Relaxed surfaces of CaNi3AgB (P6/mmm)

Miller indices refer to the conventional cell with roughly a = 5.2 Å, c = 7.1 Å. A slab's termination, or an adsorbate's site, needn't be the most stable one. Unless it was free, the lattice is the bulk crystal's, which may come from another functional.

A (0001) slab (4 Ag, 4 B, 4 Ca and 12 Ni atoms), relaxed in r2SCAN with the first 9 atoms held:
24
Lattice="5.1502 0 0 -2.5751 4.4602 0 0 0 26.9564" pbc="T T F"
Ca 0 0 12.369
Ag 2.575 1.487 12.369
Ag 0 2.973 12.369
Ni 2.575 0 14.587
Ni -1.288 2.23 14.587
Ni 1.288 2.23 14.587
Ca 0 0 15.908
B 2.575 1.487 15.908
B 0 2.973 15.908
Ni 2.575 0 7.547
Ni -1.288 2.23 7.547
Ni 1.288 2.23 7.547
Ca 0 0 8.709
B 2.575 1.487 8.838
B 0 2.973 8.838
Ni 2.575 0 10.181
Ni -1.288 2.23 10.181
Ni 1.288 2.23 10.181
Ni 2.575 0 17.244
Ni -1.288 2.23 17.244
Ni 1.288 2.23 17.244
Ca 0 0 19.214
Ag 2.575 1.487 19.483
Ag 0 2.973 19.483

A (0001) slab with CO added as an adsorbate (4 Ag, 4 B, 1 C, 4 Ca, 12 Ni and 1 O atoms), relaxed in r2SCAN with the first 15 atoms held:
26
Lattice="5.1502 0 0 -2.5751 4.4602 0 0 0 26.9564" pbc="T T F"
Ag 2.575 1.487 6.223
Ag 0 2.973 6.223
Ca 0 0 6.493
Ni 2.575 0 8.463
Ni -1.288 2.23 8.463
Ni 1.288 2.23 8.463
Ca 0 0 9.799
B 2.575 1.487 9.799
B 0 2.973 9.799
Ni 2.575 0 11.119
Ni -1.288 2.23 11.119
Ni 1.288 2.23 11.119
Ca 0 0 13.337
Ag 2.575 1.487 13.337
Ag 0 2.973 13.337
Ni 0 4.458 15.523
Ni -1.287 2.245 15.564
Ni 1.287 2.245 15.564
B 2.575 1.472 16.827
B 0 2.995 16.9
Ca 0 0.056 16.966
Ni 2.575 0.028 18.157
Ni 1.375 2.314 18.189
Ni 3.775 2.314 18.189
C 2.575 2.608 19.636
O 2.575 2.849 20.772

A (0001) slab with CO added as an adsorbate (4 Ag, 4 B, 1 C, 4 Ca, 12 Ni and 1 O atoms), relaxed in r2SCAN with the first 15 atoms held:
26
Lattice="5.1502 0 0 -2.5751 4.4602 0 0 0 26.9564" pbc="T T F"
Ag 2.575 1.487 6.223
Ag 0 2.973 6.223
Ca 0 0 6.493
Ni 2.575 0 8.463
Ni -1.288 2.23 8.463
Ni 1.288 2.23 8.463
Ca 0 0 9.799
B 2.575 1.487 9.799
B 0 2.973 9.799
Ni 2.575 0 11.119
Ni -1.288 2.23 11.119
Ni 1.288 2.23 11.119
Ca 0 0 13.337
Ag 2.575 1.487 13.337
Ag 0 2.973 13.337
Ni 1.283 2.228 15.519
Ni 3.859 2.232 15.519
Ni 2.571 0 15.609
B 2.572 1.525 16.852
B -0.003 2.935 16.852
Ca 5.14 0 16.964
Ni 1.28 2.226 18.148
Ni 3.855 2.234 18.148
Ni 2.555 0 18.201
C 2.444 0 19.935
O 2.36 0 21.079

A (0001) slab with CO added as an adsorbate (4 Ag, 4 B, 1 C, 4 Ca, 12 Ni and 1 O atoms), relaxed in r2SCAN with the first 15 atoms held:
26
Lattice="5.1502 0 0 -2.5751 4.4602 0 0 0 26.9564" pbc="T T F"
Ag 2.575 1.487 6.223
Ag 0 2.973 6.223
Ca 0 0 6.493
Ni 2.575 0 8.463
Ni -1.288 2.23 8.463
Ni 1.288 2.23 8.463
Ca 0 0 9.799
B 2.575 1.487 9.799
B 0 2.973 9.799
Ni 2.575 0 11.119
Ni -1.288 2.23 11.119
Ni 1.288 2.23 11.119
Ca 0 0 13.337
Ag 2.575 1.487 13.337
Ag 0 2.973 13.337
Ni 3.838 2.223 15.546
Ni 2.567 0.018 15.554
Ni 1.295 2.221 15.551
B -0.012 2.97 16.79
B 2.569 1.49 16.926
Ca 5.143 0.003 16.973
Ni -1.237 2.267 18.188
Ni 1.221 2.273 18.185
Ni -0.006 4.391 18.182
C 0.024 3.015 19.596
O -0.008 2.984 20.763
